Relaxed structures: amorphous SiO2/HfO2 with an oxide layer of 50% Sr and 50% Th

Each slab has the added oxide between SiO2 below and HfO2 above. Learned potentials melted, quenched and relaxed it. DFT then relaxed only its middle, for up to 12 steps.

A slab (Hf24O108Si24Sr4Th4), relaxed in r2SCAN:
164
Lattice="10.5 0 0 0 10.5 0 0 0 29" pbc="T T F"
O 7.79 6.24 5.125
O 10.41 6.859 5.115
O 4.939 6.402 5.177
O 6.233 4.165 5.35
O 9.533 4.225 5.455
O 2.525 7.428 5.5
O 0.733 9.463 5.486
O 2.498 0.951 5.665
O 7.831 2.153 5.747
Si 6.339 5.727 5.68
Si 9.263 5.832 5.707
O 10.414 1.648 5.771
Si 0.988 7.881 5.835
O 5.089 1.95 5.909
Si 1.001 0.464 6.113
Si 6.422 2.822 6.218
Si 9.294 2.764 6.181
Si 3.802 6.824 6.292
Si 3.625 1.691 6.577
O 2.949 3.075 7.063
O 3.467 5.588 7.325
O 6.349 5.993 7.287
O 9.305 6.053 7.332
O 4.55 7.909 7.257
O 0.857 7.606 7.438
O 0.977 0.293 7.719
O 1.061 4.887 7.674
O 3.947 0.714 7.81
O 9.174 3.035 7.804
O 6.599 3.22 7.804
O 7.126 8.416 7.762
Si 2.572 4.368 7.937
Si 5.906 7.375 7.992
Si 0.24 6.236 8.068
O 9.079 9.995 8.45
O 6.504 0.295 8.555
Si 7.905 3.385 8.782
Si 7.565 9.588 8.781
Si 0.105 0 9.039
Si 4.969 0.497 9.027
O 2.965 3.89 9.381
O 5.311 6.968 9.488
O 8.53 4.647 9.647
O 0.143 6.616 9.595
O 4.789 1.946 9.674
O 0.239 1.414 9.859
O 0.851 9.437 10.017
O 7.217 2.694 10.14
O 4.918 9.976 10.345
O 7.446 9.493 10.401
O 3.046 8.02 10.504
Si 5.764 2.43 10.835
Si 4.215 6.908 10.759
Si 3.195 3.963 10.958
O 3.263 5.574 11.149
Si 10.111 6.883 11.082
Si 1.811 8.799 11.197
Si 0.502 2.128 11.308
Si 8.881 4.444 11.252
O 8.65 7.415 11.337
Si 6.253 10.025 11.384
O 1.905 3.05 11.499
O 9.642 3.024 11.456
O 4.677 3.447 11.545
O 10.157 5.382 11.723
O 6.177 1.169 11.815
O 0.781 7.688 11.888
O 5.133 7.064 12.038
O 7.633 4.601 12.238
O 2.21 9.73 12.445
O 0.267 1.085 12.484
O 6.496 9.341 12.802
Th 7.117 6.892 12.99
Sr 8.319 2.07 13.396
Sr 0.931 5.994 13.924
Hf 0.653 10.163 13.942
Sr 4.064 0.46 14.022
O 8.907 6.256 14.299
O 6.403 1.696 14.717
O 9.547 0.476 14.834
O 3.416 5.844 14.828
O 0.622 8.329 14.859
O 1.285 3.743 15.039
O 1.753 0.733 15.052
O 6.401 6.637 15.179
O 4.818 9.105 15.202
O 9.018 3.296 15.386
O 4.194 2.669 15.621
Sr 7.153 9.82 15.669
Hf 2.982 4.281 15.921
Si 5.718 2.271 16.052
Th 8.085 5.267 16.088
Th 0.246 2.159 16.194
Th 4.422 7.379 16.317
O 1.692 6.135 16.848
Hf 0.548 7.986 16.813
O 6.343 3.555 16.895
O 5.83 0.95 17.005
O 9.389 6.819 17.2
O 2.3 8.866 17.22
O 4.026 5.112 17.438
O 9.663 9.524 17.381
O 2.056 3.428 17.761
O 6.003 8.996 17.825
O 9.271 4.41 17.975
O 6.141 6.186 18.131
O 10.191 1.679 18.51
O 2.437 0.698 18.707
Hf 5.578 4.324 18.695
Hf 2.381 5.764 18.75
Hf 5.871 0.454 18.921
O 4.771 2.259 19.014
O 0.875 7.322 18.995
O 3.651 7.344 18.972
O 7.713 1.515 19.073
Hf 9.648 6.207 19.116
Hf 9.335 10.387 19.058
Hf 2.444 9.175 19.165
Hf 2.794 2.449 19.308
Hf 8.954 3.049 19.363
Hf 6.218 7.801 19.38
O 8.016 7.104 19.659
O 7.406 4.311 19.788
O 3.845 4.54 19.812
O 0.594 4.768 19.809
O 7.434 9.696 19.792
O 4.34 9.837 19.81
O 0.552 9.817 19.851
O 2.343 3.184 21.43
O 5.841 3.183 21.43
O 9.341 3.183 21.431
O 2.34 8.433 21.431
O 5.842 8.433 21.433
O 9.341 8.434 21.433
O 2.343 0.459 21.626
O 5.844 0.458 21.625
O 9.341 0.457 21.63
O 2.345 5.709 21.623
O 5.841 5.708 21.626
O 9.342 5.707 21.629
Hf 0.593 4.595 21.914
Hf 4.093 4.594 21.915
Hf 7.591 4.595 21.915
Hf 0.592 9.844 21.917
Hf 4.092 9.845 21.915
Hf 7.592 9.844 21.919
Hf 2.344 1.931 23.013
Hf 5.843 1.929 23.013
Hf 9.342 1.93 23.015
Hf 2.344 7.179 23.013
Hf 5.842 7.179 23.015
Hf 9.343 7.179 23.015
O 0.593 0.782 23.44
O 4.094 0.782 23.439
O 7.591 0.782 23.444
O 0.593 3.221 23.384
O 4.092 3.222 23.386
O 7.588 3.221 23.385
O 0.595 6.029 23.439
O 4.093 6.031 23.442
O 7.591 6.032 23.439
O 0.592 8.469 23.388
O 4.088 8.473 23.385
O 7.592 8.472 23.391

A slab (Hf24O108Si24Sr4Th4), relaxed in r2SCAN:
164
Lattice="10.5 0 0 0 10.5 0 0 0 29" pbc="T T F"
O 7.074 5.351 5.084
O 8.519 3.264 5.155
O 4.987 6.878 5.244
O 9.658 9.838 5.276
O 0.181 1.954 5.424
O 0.359 4.674 5.436
O 10.15 7.222 5.447
O 5.812 2.971 5.522
O 2.232 6.563 5.514
O 7.643 7.976 5.525
O 3.707 4.437 5.559
Si 6.57 6.749 5.735
Si 9.993 3.36 5.847
Si 7.146 3.866 5.753
Si 3.713 6.039 5.907
Si 0.732 6.16 6.016
Si 9.18 8.419 5.952
Si 0.029 0.477 6.075
O 3.584 1.677 6.167
Si 4.358 3.107 6.256
O 1.559 10.446 6.284
Si 2.772 0.63 7.126
O 6.54 6.491 7.323
O 7.267 3.893 7.377
O 9.779 0.637 7.52
O 9.819 3.483 7.458
O 3.912 6.239 7.511
O 0.684 6.24 7.646
O 9.44 8.628 7.571
O 3.672 9.899 7.727
O 4.418 3.445 7.827
Si 8.556 4.02 8.332
Si 5.299 6.483 8.335
O 2.139 1.494 8.354
Si 9.726 9.904 8.596
O 8.817 5.601 8.655
O 5.323 8.039 8.83
Si 10.339 6.127 9.014
Si 4.257 9.262 9.144
O 0.709 9.835 9.244
Si 4.43 3.869 9.365
O 5.218 5.328 9.513
Si 1.35 0.797 9.586
O 0.122 1.812 9.638
O 0.679 4.863 9.587
O 5.025 0.136 9.666
O 8.623 10.164 9.749
O 8.6 3.327 9.849
O 5.429 2.837 10.127
O 3.006 3.865 10.162
O 10.304 7.229 10.191
O 3.361 8.693 10.301
Si 5.361 1.31 10.702
Si 9.799 2.603 10.721
Si 1.585 4.427 10.805
O 2.104 0.658 10.959
Si 8.26 0.222 11.248
O 6.806 0.886 11.242
O 0.441 3.431 11.556
O 9.214 1.474 11.746
O 4.344 1.445 11.95
O 1.887 5.394 12.027
O 7.193 6.88 11.975
Th 9.153 7.315 12.241
Sr 2.215 7.869 12.168
O 8.393 9.542 12.31
Si 2.891 0.783 12.396
Sr 5.85 5.003 12.413
Sr 5.632 9.085 12.692
O 3.179 9.872 13.072
O 1.987 1.807 13.236
O 4.885 7.014 13.597
O 0.102 8.379 13.782
O 6.267 0.519 13.889
O 3.883 4.646 13.922
O 9.411 5.678 13.879
O 7.396 3.732 13.96
Th 1.659 3.955 14.05
Sr 10.145 0.597 14.245
O 9.98 3.126 14.395
O 2.43 6.789 14.471
Si 8.825 4.278 14.556
Si 3.961 6.155 14.583
Th 6.438 1.829 15.315
O 2.722 2.703 15.547
Th 0.67 7.406 15.682
O 8.197 0.526 15.922
O 1.538 0.257 15.99
O 0.937 5.135 15.999
O 4.335 0.641 16.12
O 8.546 4.537 16.144
O 4.425 5.963 16.12
Si 2.821 1.259 16.16
O 10.181 8.979 17.421
O 6.303 3.957 17.65
O 2.191 6.987 17.579
O 6.387 9.293 17.716
O 6.436 1.308 17.757
O 2.72 1.467 17.832
O 9.857 6.305 17.779
O 6.507 6.535 17.812
Hf 8.133 10.491 17.841
O 9.934 1.125 17.87
Hf 4.774 5.245 17.93
Hf 8.033 5.231 17.905
O 2.947 9.429 17.927
O 2.988 4.263 17.963
Hf 1.242 5.234 17.987
Hf 1.115 10.386 18.104
Hf 4.726 10.399 18.12
O 0.914 3.631 19.21
O 8.328 3.664 19.163
Hf 6.411 2.625 19.295
Hf 9.926 7.741 19.279
Hf 2.859 7.901 19.31
Hf 6.48 7.897 19.286
O 8.287 8.947 19.307
Hf 9.883 2.357 19.411
Hf 2.919 2.744 19.369
O 4.724 3.711 19.599
O 4.498 6.443 19.587
O 4.716 8.941 19.593
O 1.072 8.956 19.602
O 4.636 1.205 19.708
O 8.088 1.155 19.743
O 1.156 1.151 19.818
O 1.151 6.37 19.799
O 8.161 6.422 19.773
O 2.882 2.311 21.427
O 6.387 2.307 21.427
O 9.885 2.31 21.43
O 2.882 7.561 21.429
O 6.387 7.558 21.424
O 9.888 7.559 21.424
O 2.885 5.032 21.624
O 6.385 5.03 21.617
O 9.886 5.03 21.626
O 2.884 10.283 21.626
O 6.386 10.279 21.62
O 9.884 10.282 21.621
Hf 1.133 0.897 21.913
Hf 4.636 0.895 21.91
Hf 8.135 0.897 21.911
Hf 1.136 6.147 21.913
Hf 4.635 6.146 21.909
Hf 8.136 6.145 21.907
Hf 2.885 3.559 23.013
Hf 6.385 3.56 23.01
Hf 9.884 3.559 23.017
Hf 2.884 8.81 23.014
Hf 6.386 8.808 23.01
Hf 9.884 8.808 23.01
O 1.135 2.265 23.388
O 4.635 2.263 23.382
O 8.136 2.264 23.387
O 1.135 4.707 23.44
O 4.636 4.705 23.436
O 8.131 4.707 23.437
O 1.133 7.514 23.387
O 4.637 7.512 23.383
O 8.136 7.514 23.38
O 1.132 9.957 23.438
O 4.636 9.954 23.437
O 8.134 9.956 23.438

A slab (Hf24O108Si24Sr4Th4), relaxed in r2SCAN:
164
Lattice="10.5 0 0 0 10.5 0 0 0 29" pbc="T T F"
O 1.726 0.815 5.113
O 8.563 4.352 5.167
O 8.873 7.211 5.246
O 9.904 9.843 5.234
O 4.494 1.259 5.312
O 7.326 1.817 5.437
O 9.898 2.016 5.471
O 2.766 3.223 5.494
O 5.592 3.574 5.718
Si 0.227 0.651 5.775
Si 2.967 1.622 5.805
Si 8.208 5.837 5.823
O 6.58 5.995 5.775
Si 8.563 2.838 5.852
Si 5.797 2.002 5.98
O 1.761 5.754 5.999
Si 9.53 8.482 6.062
Si 2.728 4.519 6.448
Si 5.654 4.928 6.584
O 0.451 7.987 6.616
O 4.114 5.325 6.709
Si 1.43 6.865 7.15
O 8.553 8.902 7.275
O 0.432 0.506 7.391
O 2.876 1.287 7.399
O 8.64 5.703 7.393
O 8.455 3.114 7.466
O 5.712 1.647 7.551
O 2.737 7.598 7.78
O 2.188 3.916 7.863
O 6.353 4.644 8.03
Si 7.969 4.474 8.24
Si 1.719 0.686 8.374
O 0.811 6.047 8.402
O 6.681 10.021 8.693
Si 8.082 9.222 8.773
Si 6.262 1.061 8.948
O 2.466 9.848 8.971
Si 1.544 4.77 9.067
Si 3.186 8.402 9.111
O 4.786 8.131 9.171
O 7.711 1.681 9.329
O 7.436 7.921 9.59
O 1.284 1.547 9.665
O 9.299 9.789 9.662
O 8.388 4.267 9.767
O 0.501 3.947 9.933
O 2.719 5.263 10.059
O 5.299 1.418 10.201
Si 5.961 8.073 10.322
Si 8.181 2.731 10.408
O 2.701 7.819 10.583
Si 0.643 2.549 10.779
O 9.541 2.291 11.113
Si 2.593 6.351 11.232
O 6.928 3.121 11.348
O 5.95 6.663 11.26
Si 9.559 9.602 11.267
O 5.67 9.226 11.36
O 9.765 7.974 11.511
Si 5.547 2.24 11.627
O 0.479 10.268 11.711
O 4.31 3.143 12.019
Sr 8.18 5.317 12.078
O 1.22 6.259 12.073
O 1.381 2.794 12.159
O 8.429 10.233 12.173
O 3.701 5.839 12.336
Si 5.21 6.386 12.705
Si 0.128 7.31 12.727
O 5.97 1.308 12.884
Si 1.108 10.101 13.216
O 2.655 10.415 13.161
Th 4.827 9.872 13.384
O 6.21 5.412 13.534
O 9.655 6.396 13.59
O 0.88 8.473 13.584
Th 2.843 3.725 13.658
O 4.905 7.615 13.671
O 8.107 3.172 13.771
Th 8.184 0.815 14.162
O 0.241 0.439 14.329
O 6.794 9.697 14.481
O 4.751 3.502 14.902
Hf 6.771 3.822 14.974
O 2.416 2.112 15.19
O 2.232 5.118 15.424
Sr 6.613 7.451 15.426
O 4.259 10.196 15.669
O 6.762 1.942 15.847
Sr 10.233 6.281 15.884
O 7.811 5.174 16.038
Hf 0.757 1.491 16.17
O 9.248 1.546 16.266
O 8.773 8.239 16.282
Th 4.426 1.749 16.419
O 4.296 6.631 17.144
Sr 2.989 8.73 17.069
O 0.951 3.142 17.334
Hf 2.892 5.294 17.309
O 1.395 0.09 17.384
O 1.476 6.813 17.575
O 3.756 3.529 17.731
O 6.465 3.474 17.776
O 6.768 6.999 17.845
Hf 7.985 1.828 17.886
O 7.222 10.351 17.883
Hf 7.763 5.145 18.087
Hf 8.216 8.497 18.091
O 9.285 6.442 18.422
O 8.984 3.63 18.534
O 4.615 1.37 18.703
O 9.693 1.271 18.931
O 4.503 8.828 18.931
O 9.852 8.85 19.118
Hf 0.362 3.195 19.209
Hf 5.276 6.986 19.231
Hf 5.129 3.509 19.303
Hf 0.514 7.022 19.301
Hf 0.655 10.43 19.299
O 4.133 5.318 19.424
Hf 5.768 10.368 19.365
O 1.227 5.064 19.65
O 1.619 1.678 19.822
O 6.912 1.68 19.784
O 6.661 5.146 19.779
O 6.887 8.584 19.846
O 1.73 8.652 19.769
O 0.378 3.394 21.422
O 5.627 3.394 21.428
O 0.376 6.896 21.423
O 5.625 6.897 21.428
O 0.375 10.394 21.423
O 5.624 10.395 21.429
O 2.906 3.395 21.621
O 8.155 3.396 21.625
O 2.904 6.895 21.622
O 8.153 6.898 21.626
O 2.903 10.396 21.622
O 8.152 10.396 21.625
Hf 1.792 1.646 21.906
Hf 7.041 1.646 21.913
Hf 1.793 5.144 21.906
Hf 7.043 5.146 21.912
Hf 1.791 8.645 21.906
Hf 7.039 8.647 21.915
Hf 4.378 3.394 23.012
Hf 9.63 3.395 23.01
Hf 4.376 6.894 23.012
Hf 9.629 6.896 23.009
Hf 4.375 10.395 23.013
Hf 9.628 10.395 23.009
O 0.423 1.646 23.377
O 3.231 1.646 23.435
O 5.672 1.645 23.385
O 8.483 1.646 23.438
O 0.424 5.143 23.377
O 3.232 5.145 23.436
O 5.673 5.145 23.382
O 8.484 5.148 23.437
O 0.423 8.646 23.38
O 3.231 8.645 23.434
O 5.671 8.645 23.387
O 8.484 8.647 23.438

A slab (Hf24O108Si24Sr4Th4), relaxed in r2SCAN:
164
Lattice="10.5 0 0 0 10.5 0 0 0 29" pbc="T T F"
O 0.976 9.902 5.047
O 9.453 1.031 5.055
O 2.692 1.472 5.067
O 3.424 9.337 5.24
O 3.265 4.152 5.29
O 4.354 6.725 5.313
O 9.105 8.671 5.254
O 8.498 3.562 5.436
Si 9.963 10.041 5.566
O 0.69 3.065 5.685
O 5.934 4.643 5.725
Si 2.359 10.477 5.662
Si 9.647 2.476 5.85
Si 2.338 2.895 5.817
O 8.193 6.123 5.78
Si 4.397 5.188 5.928
Si 4.208 8.184 6.06
Si 7.524 4.675 6.165
O 5.645 8.907 6.338
Si 8.807 7.499 6.387
O 10.143 7.243 7.25
O 9.979 10.101 7.188
O 2.252 0.192 7.294
O 9.347 2.107 7.413
O 2.799 2.696 7.374
O 3.351 7.867 7.413
O 7.481 0.161 7.54
O 3.961 5.355 7.496
O 7.769 8.031 7.494
Si 6.704 9.219 7.523
O 7.533 4.379 7.751
Si 9.003 0.622 7.97
Si 2.952 1.328 8.239
Si 3.072 6.487 8.248
O 1.5 6.109 8.382
O 4.458 0.77 8.502
Si 10.466 6.563 8.637
O 9.748 5.145 8.923
O 5.995 9.29 8.983
Si 8.24 4.494 9.213
Si 5.521 0.22 9.603
O 9.084 0.578 9.583
O 2.122 1.353 9.651
O 8.706 3.041 9.73
O 3.658 6.707 9.734
O 6.632 1.354 9.889
O 10.106 7.536 9.853
Si 8.145 1.67 10.405
O 7.48 5.201 10.395
Sr 0.898 4.024 10.686
O 0.732 9.678 10.67
Si 1.441 0.609 11
O 4.808 10.434 10.985
Si 0.376 8.167 11.137
Si 3.237 6.908 11.29
O 1.63 7.134 11.29
O 0.612 1.831 11.611
O 8.228 1.894 11.965
O 3.492 5.483 12.026
O 3.877 8.226 11.985
O 2.526 0.144 12.099
Si 3.934 9.863 12.195
O 9.881 4.123 12.395
O 10.045 8.012 12.495
Th 7.637 4.648 12.668
O 5.954 6.178 12.66
Si 4.688 5.286 13.208
Hf 9.875 2.299 13.312
O 5.346 3.818 13.34
O 7.222 10.068 13.47
O 9.963 0.263 13.557
O 4.53 10.183 13.613
O 8.552 6.341 13.964
Si 9.768 7.409 14.003
Sr 5.949 8.081 14.137
Si 8.628 10.142 14.205
O 8.216 3.017 14.35
O 4.153 6.134 14.468
O 9.049 8.668 14.85
O 0.616 2.525 14.931
O 0.543 7.001 14.893
Th 5.723 1.109 14.963
O 2.16 4.641 15.457
O 8.316 0.537 15.55
O 3.037 8.553 15.568
Sr 1.705 0.138 15.771
Hf 2.65 6.596 15.804
Si 0.933 3.769 15.962
O 3.825 1.419 16.098
O 9.99 4.57 16.06
O 5.746 9.677 16.061
O 5.997 2.813 16.602
Th 8.333 2.938 16.689
O 10.405 1.1 17.242
Th 9.633 6.582 17.16
O 4.183 6.858 17.206
Hf 4.335 8.804 17.169
O 0.138 8.819 17.288
Hf 9.014 10.095 17.318
O 1.174 3.38 17.541
O 1.425 6.504 17.57
O 7.551 1.04 17.78
Hf 4.237 2.56 17.759
O 7.879 4.929 17.795
O 7.982 8.321 17.767
O 2.635 9.553 17.994
O 2.593 1.488 18.616
O 3.602 4.295 18.602
Hf 1.263 8.291 19.019
O 5.112 1.345 19.087
Hf 0.528 1.534 19.11
Hf 1.647 4.743 19.096
O 10.131 5.223 19.072
O 9.176 2.688 19.172
O 4.671 8.933 19.201
O 9.323 10.488 19.349
O 9.926 7.721 19.502
Hf 3.595 0.089 19.673
Hf 7.546 1.296 19.707
Hf 8.361 4.603 19.728
Sr 4.588 6.365 19.669
Hf 8.082 8.337 19.796
O 7.202 6.51 20.149
O 2 6.609 20.062
O 1.273 3.118 20.225
O 6.939 3.176 20.247
O 1.541 10.098 20.178
O 6.957 9.963 20.3
O 3.051 1.304 21.877
O 8.301 1.303 21.878
O 3.05 4.797 21.875
O 8.3 4.8 21.88
O 3.049 8.303 21.872
O 8.298 8.301 21.878
O 0.523 1.306 22.073
O 5.772 1.298 22.067
O 0.521 4.801 22.071
O 5.772 4.795 22.072
O 0.521 8.303 22.073
O 5.771 8.297 22.069
Hf 6.89 3.048 22.36
Hf 1.64 3.054 22.361
Hf 6.886 6.547 22.36
Hf 1.635 6.551 22.356
Hf 6.888 10.049 22.359
Hf 1.637 10.054 22.359
Hf 4.305 1.297 23.46
Hf 9.553 1.303 23.464
Hf 4.301 4.795 23.461
Hf 9.553 4.8 23.464
Hf 4.299 8.297 23.458
Hf 9.55 8.3 23.463
O 3.009 3.052 23.836
O 8.259 3.051 23.836
O 3.005 6.552 23.828
O 8.255 6.554 23.835
O 3.007 10.049 23.832
O 8.256 10.051 23.835
O 5.452 3.044 23.885
O 0.201 3.054 23.889
O 0.197 6.55 23.885
O 5.446 6.545 23.884
O 5.449 10.047 23.882
O 0.198 10.053 23.884

A slab (Hf24O108Si24Sr4Th4), relaxed in r2SCAN:
164
Lattice="10.5 0 0 0 10.5 0 0 0 30" pbc="T T F"
O 9.097 1.572 5.489
O 8.231 4.339 5.578
O 7.171 6.848 5.579
O 8.261 9.441 5.635
O 0.413 10.182 5.878
Si 9.341 0.075 6.14
O 5.529 4.785 6.25
O 3.192 10.084 6.23
Si 8.939 3.014 6.281
Si 7.1 5.345 6.26
Si 7.196 8.347 6.267
O 5.653 8.899 6.285
O 5.599 0.946 6.464
O 2.897 3.779 6.702
O 10.487 3.394 6.792
Si 4.717 10.113 6.85
Si 1.708 10.411 6.862
O 1.726 1.472 7.301
O 7.702 2.66 7.305
Si 4.393 4.19 7.308
Si 1.526 3.075 7.366
Si 6.295 1.896 7.602
O 9.164 0.213 7.758
O 7.541 5.536 7.819
O 7.702 8.119 7.797
O 5.116 2.912 8.004
O 1.435 9.415 8.118
O 4.138 5.215 8.541
O 3.361 7.747 8.544
O 4.487 10.1 8.459
O 6.744 0.899 8.793
Si 7.386 6.855 8.763
O 1.603 3.578 8.899
Si 8.28 0.438 9.079
Si 4.287 6.624 9.272
O 5.848 6.997 9.262
Si 2.285 8.72 9.305
O 7.976 9.567 9.914
Si 4.417 0.036 10
O 9.061 1.466 10.023
O 8.259 6.577 10.098
O 4.278 1.598 10.269
O 1.37 7.837 10.292
O 3.038 9.73 10.39
Si 1.464 3.839 10.493
O 3.654 6.521 10.752
O 1.233 5.382 10.889
O 5.539 9.979 11.03
O 0.241 3.032 11.177
Si 2.094 6.702 11.236
Si 7.06 9.424 11.245
O 2.784 3.414 11.303
Si 9.896 1.636 11.402
Si 4.064 2.465 11.645
Si 7.861 6.681 11.698
O 6.811 7.926 11.736
O 0.36 0.494 11.929
O 5.366 3.389 11.899
O 6.991 5.407 12.28
O 7.924 10.169 12.354
O 8.912 2.058 12.673
O 9.08 6.906 12.7
O 2.153 7.219 12.757
O 3.634 1.555 12.876
Si 5.747 4.55 12.98
Sr 3.533 9.676 13.165
O 4.441 5.411 13.326
Si 8.12 0.836 13.473
Sr 1.366 2.204 13.566
Sr 10.49 8.928 13.566
O 6.678 1.265 13.957
O 6.385 4.004 14.373
Sr 8.409 5.419 14.497
Hf 3.077 6.305 14.486
O 9.068 0.169 14.585
O 1.806 4.631 14.641
O 4.45 7.926 14.743
O 1.713 10.471 14.681
O 1.626 7.497 15.329
O 4.315 10.419 15.534
O 6.662 9.318 15.681
Th 5.906 2.122 15.824
Si 5.086 8.973 15.827
O 3.51 2.467 16.067
O 9.525 8.45 16.09
O 0.929 2.251 16.184
Hf 2.545 0.673 16.303
Hf 2.222 3.935 16.45
O 3.593 5.47 16.397
O 10.024 5.579 16.53
Hf 8.37 10.02 16.515
O 8.19 1.674 16.558
O 7.396 5.807 16.761
Hf 0.455 7.365 16.814
O 4.757 8.457 17.32
Hf 9.907 2.121 17.525
Si 8.726 5.411 17.539
O 5.975 3.541 17.632
O 9.921 0.188 17.828
O 5.643 0.822 17.757
O 8.805 3.854 18.016
Th 5.199 5.737 18.05
O 2.355 0.379 18.234
O 1.53 3.921 18.343
O 7.583 9.732 18.41
O 1.407 7.637 18.455
O 8.979 6.168 18.951
O 6.237 7.405 19.044
Hf 5.549 9.45 18.99
Hf 5.687 2.237 19.219
O 3.539 5.946 19.535
O 9.836 2.145 19.602
O 4.32 3.562 19.619
O 3.8 8.835 19.9
Th 8.963 0.006 20.11
O 4.719 0.682 20.065
Hf 2.483 4.029 20.122
Hf 2.751 0.247 20.196
Hf 2.325 7.454 20.154
Hf 7.808 7.394 20.276
O 9.442 8.49 20.258
Th 8.963 4.035 20.357
O 7.24 2.296 20.49
O 1.883 2.126 20.733
O 7.196 5.487 20.787
O 1.301 5.589 20.812
O 6.826 9.192 20.782
O 1.46 9.288 20.817
O 2.822 0.373 22.419
O 8.074 0.38 22.425
O 2.824 3.876 22.42
O 8.074 3.87 22.425
O 2.824 7.374 22.424
O 8.073 7.375 22.424
O 0.295 0.374 22.614
O 5.546 0.376 22.614
O 0.296 3.876 22.616
O 5.546 3.874 22.618
O 0.295 7.375 22.618
O 5.547 7.374 22.619
Hf 1.411 2.125 22.901
Hf 6.664 2.125 22.911
Hf 1.412 5.626 22.906
Hf 6.661 5.624 22.908
Hf 1.411 9.125 22.904
Hf 6.661 9.126 22.906
Hf 4.074 0.373 24.004
Hf 9.327 0.374 24.009
Hf 4.074 3.873 24.007
Hf 9.327 3.873 24.009
Hf 4.075 7.373 24.008
Hf 9.326 7.374 24.008
O 2.78 2.125 24.374
O 5.222 2.122 24.433
O 8.031 2.128 24.388
O 10.475 2.123 24.429
O 2.78 5.625 24.381
O 5.222 5.623 24.432
O 8.031 5.626 24.381
O 10.473 5.624 24.432
O 2.78 9.129 24.379
O 5.221 9.124 24.43
O 8.031 9.128 24.379
O 10.473 9.125 24.432

A slab (Hf24O108Si24Sr4Th4), relaxed in r2SCAN:
164
Lattice="10.5 0 0 0 10.5 0 0 0 30" pbc="T T F"
O 8.393 4.509 5.387
O 8.244 7.063 5.377
O 7.973 9.884 5.462
O 0.347 5.81 5.598
O 7.394 2.097 5.729
O 5.726 4.216 5.862
O 3.001 4.612 5.891
Si 9.213 5.822 5.914
O 9.852 1.128 6.066
Si 8.248 0.815 6.238
Si 7.237 3.66 6.166
Si 8.273 8.459 6.219
O 0.649 3.451 6.309
Si 1.443 4.853 6.402
O 4.195 2.248 6.498
Si 4.308 3.884 6.586
O 9.821 8.393 6.655
Si 0.405 1.994 6.946
O 1.873 1.411 7.196
O 9.158 5.789 7.54
O 1.326 9.439 7.465
Si 3.43 1.327 7.586
O 7.431 8.527 7.634
O 3.8 10.243 7.691
O 7.784 0.582 7.792
O 7.485 3.846 7.779
O 1.698 5.361 7.932
Si 0.031 8.687 8.058
O 4.382 4.26 8.19
O 10.147 2.132 8.341
O 3.086 7.684 8.253
Si 2.68 9.255 8.313
Si 8.338 4.94 8.637
Si 7.905 9.722 8.673
Si 1.965 6.646 8.871
O 0.535 7.417 8.928
O 9.495 9.501 9.002
O 3.798 1.893 9.058
O 7.337 5.789 9.55
Si 4.29 3.387 9.563
O 9.417 4.256 9.669
Si 10.058 2.743 9.844
O 2.384 9.374 9.932
O 6.973 9.832 9.977
O 5.747 3.701 10.235
O 2.32 6.601 10.436
O 0.958 2.838 10.594
O 3.243 3.898 10.641
Si 6.354 5.144 10.7
O 9.08 1.845 10.767
O 5.23 6.297 10.926
Si 2.372 8.147 11.067
Si 6.877 9.895 11.612
Si 2.058 3.441 11.681
O 3.806 8.348 11.816
Sr 10.365 6.159 11.867
O 7.215 4.948 12.03
Si 5.122 7.432 12.071
O 1.162 8.289 12.063
O 6.418 8.407 12.086
O 8.357 10.262 12.144
O 5.869 0.5 12.235
Si 9.079 1.225 12.274
O 1.516 4.684 12.484
O 2.609 2.298 12.703
O 10.473 0.991 13.036
Sr 2.082 10.262 13.259
O 8.338 2.222 13.351
O 4.93 6.697 13.495
O 9.46 4.94 13.746
Si 5.679 1.01 13.816
O 5.522 2.67 13.866
Th 7.263 4.181 14.076
O 4.174 0.592 14.322
O 7.301 6.63 14.642
O 6.75 0.396 14.848
Th 3.171 2.78 14.875
Si 5.725 6.651 14.913
Si 10.151 4.591 15.135
Th 9.832 1.429 15.248
O 0.778 3.447 15.178
O 1.71 0.991 15.417
O 10.085 9.831 15.449
O 5.464 5.14 15.603
O 2.098 8.406 15.71
O 10.391 5.925 16.027
O 5.119 7.621 16.029
O 8.906 3.882 16.051
O 2.838 5.436 16.21
Sr 8.335 8.332 16.21
Sr 5.019 10.106 16.515
O 4.327 2.312 16.698
Hf 1.303 9.936 16.73
Hf 1.554 6.826 16.771
Hf 4.452 5.938 17.3
O 10.444 0.839 17.54
O 0.449 8.352 17.831
O 7.227 9.807 17.786
O 8.199 6.604 17.912
Hf 9.314 4.948 17.993
O 2.695 10.252 18.136
O 6.781 3.5 18.445
O 2.918 7.058 18.369
Hf 4.946 2.684 18.556
O 3.914 4.461 18.642
O 0.532 5.847 18.59
O 5.475 7.21 18.613
O 5.104 0.569 18.794
O 10.282 3.261 18.848
Hf 10.149 1.201 19.416
Hf 6.858 10.246 19.575
O 3.191 2.117 19.652
Hf 7.209 6.773 19.714
Hf 0.848 7.762 19.7
O 8.207 1.356 19.779
O 8.403 5.021 19.808
Hf 3.474 0.11 19.909
Th 1.916 3.926 19.907
Hf 4.058 7.421 20.134
O 0.022 9.755 20.209
Hf 7.547 3.253 20.333
O 7.657 8.601 20.31
O 2.45 8.787 20.375
O 5.77 2.331 20.545
O 5.407 5.969 20.642
O 5.03 9.234 20.557
O 0.878 1.985 20.789
O 1.852 6.112 20.823
O 10.024 7.442 21.38
O 7.544 6.391 21.741
O 9.019 3.33 21.93
O 3.975 3.892 22.136
O 6.606 0.511 22.245
Hf 10.4 9.422 22.21
O 3.992 0.513 22.296
O 9.313 0.615 22.274
O 6.503 3.958 22.255
O 4.042 7.362 22.26
O 1.221 3.985 22.479
Hf 0.551 5.981 22.462
Hf 5.482 2.239 22.632
Hf 0.15 2.183 22.739
Hf 5.588 5.772 22.662
O 1.293 0.326 22.803
O 1.314 7.93 23.009
Hf 5.389 9.452 22.974
Hf 8.164 7.194 23.333
O 6.188 7.72 23.463
Hf 8.075 3.886 23.657
O 9.467 5.618 23.669
Hf 7.943 0.572 23.81
Hf 2.769 3.988 23.781
O 8.903 9.093 23.772
Hf 2.868 0.708 23.942
Hf 3.009 7.335 23.918
O 6.836 2.325 24.14
O 4.115 2.309 24.172
O 4.194 5.6 24.181
O 7.037 5.56 24.159
O 1.739 5.743 24.223
O 9.311 2.242 24.291
O 1.638 2.318 24.344
O 3.57 9.29 24.367
O 6.326 10.129 24.549
